Relaxed structures: Ca3SbBr3

One point defect at a time was put into Ca3SbBr3: Ca vacancy; Sb-on-Br antisite; Br-on-Sb antisite. The perfect cell has 28 atoms. Its lattice was held, and the atoms relaxed.

Ca3SbBr3 (Pm-3m), relaxed in r2SCAN+D4 (our DFT code):
{"group": "Pm-3m", "cell": {"a": 6.075}, "sites": [["Br", "3d", 0, 0, 0.5], ["Ca", "3c", 0, 0.5, 0.5], ["Sb", "1b", 0.5, 0.5, 0.5]]}

A neutral Ca vacancy in Ca3SbBr3 (Pm-3m), 28-atom cell, spin-polarized, relaxed in r2SCAN (our DFT code):
{"group": "I4/mmm", "cell": {"a": 12.203, "c": 12.203}, "sites": [["Br", "8f", 0.25, 0.25, 0.25], ["Br", "8i", 0, 0.2599, 0], ["Br", "8j", 0, 0.242, 0.5], ["Ca", "2b", 0, 0, 0.5], ["Ca", "4c", 0, 0.5, 0], ["Ca", "16n", 0, 0.2527, 0.2414], ["Sb", "4d", 0, 0.5, 0.25], ["Sb", "4e", 0, 0, 0.2394]]}

A neutral Ca vacancy in Ca3SbBr3 (Pm-3m), 28-atom cell, spin-polarized, relaxed in PBEsol (VASP) (doubtful):
{"group": "I4/mmm", "cell": {"a": 12.071, "c": 12.071}, "sites": [["Br", "8f", 0.25, 0.25, 0.25], ["Br", "8i", 0, 0.2608, 0], ["Br", "8j", 0, 0.2465, 0.5], ["Ca", "2b", 0, 0, 0.5], ["Ca", "4c", 0, 0.5, 0], ["Ca", "16n", 0, 0.2503, 0.242], ["Sb", "4d", 0, 0.5, 0.25], ["Sb", "4e", 0, 0, 0.2461]]}

A neutral Sb-on-Br antisite in Ca3SbBr3 (Pm-3m), 28-atom cell, spin-polarized, relaxed in r2SCAN (our DFT code):
{"group": "I4/mmm", "cell": {"a": 12.203, "c": 12.203}, "sites": [["Br", "2a", 0, 0, 0], ["Br", "4c", 0, 0.5, 0], ["Br", "16n", 0, 0.2533, 0.2482], ["Ca", "8f", 0.25, 0.25, 0.25], ["Ca", "8i", 0, 0.2489, 0], ["Ca", "8j", 0, 0.2581, 0.5], ["Sb", "2b", 0, 0, 0.5], ["Sb", "8h", 0.2494, 0.2494, 0]]}

A neutral Sb-on-Br antisite in Ca3SbBr3 (Pm-3m), 28-atom cell, spin-polarized, relaxed in PBEsol (VASP):
{"group": "I4/mmm", "cell": {"a": 12.071, "c": 12.071}, "sites": [["Br", "2a", 0, 0, 0], ["Br", "4c", 0, 0.5, 0], ["Br", "16n", 0, 0.2525, 0.2484], ["Ca", "8f", 0.25, 0.25, 0.25], ["Ca", "8i", 0, 0.2488, 0], ["Ca", "8j", 0, 0.258, 0.5], ["Sb", "2b", 0, 0, 0.5], ["Sb", "8h", 0.2495, 0.2495, 0]]}

A neutral Br-on-Sb antisite in Ca3SbBr3 (Pm-3m), 28-atom cell, spin-polarized, relaxed in r2SCAN (our DFT code):
{"group": "Im-3m", "cell": {"a": 12.203}, "sites": [["Br", "2a", 0, 0, 0], ["Br", "24h", 0, 0.2443, 0.2443], ["Ca", "12d", 0, 0.25, 0.5], ["Ca", "12e", 0, 0, 0.2562], ["Sb", "6b", 0, 0, 0.5]]}

A neutral Br-on-Sb antisite in Ca3SbBr3 (Pm-3m), 28-atom cell, spin-polarized, relaxed in PBEsol (VASP):
{"group": "Im-3m", "cell": {"a": 12.071}, "sites": [["Br", "2a", 0, 0, 0], ["Br", "24h", 0, 0.2449, 0.2449], ["Ca", "12d", 0, 0.25, 0.5], ["Ca", "12e", 0, 0, 0.255], ["Sb", "6b", 0, 0, 0.5]]}

A neutral Br-on-Sb antisite in Ca3SbBr3 (Pm-3m), 28-atom cell, spin-polarized, relaxed in r2SCAN+D4 (our DFT code):
{"group": "Im-3m", "cell": {"a": 12.151}, "sites": [["Br", "2a", 0, 0, 0], ["Br", "24h", 0, 0.2445, 0.2445], ["Ca", "12d", 0, 0.25, 0.5], ["Ca", "12e", 0, 0, 0.2558], ["Sb", "6b", 0, 0, 0.5]]}
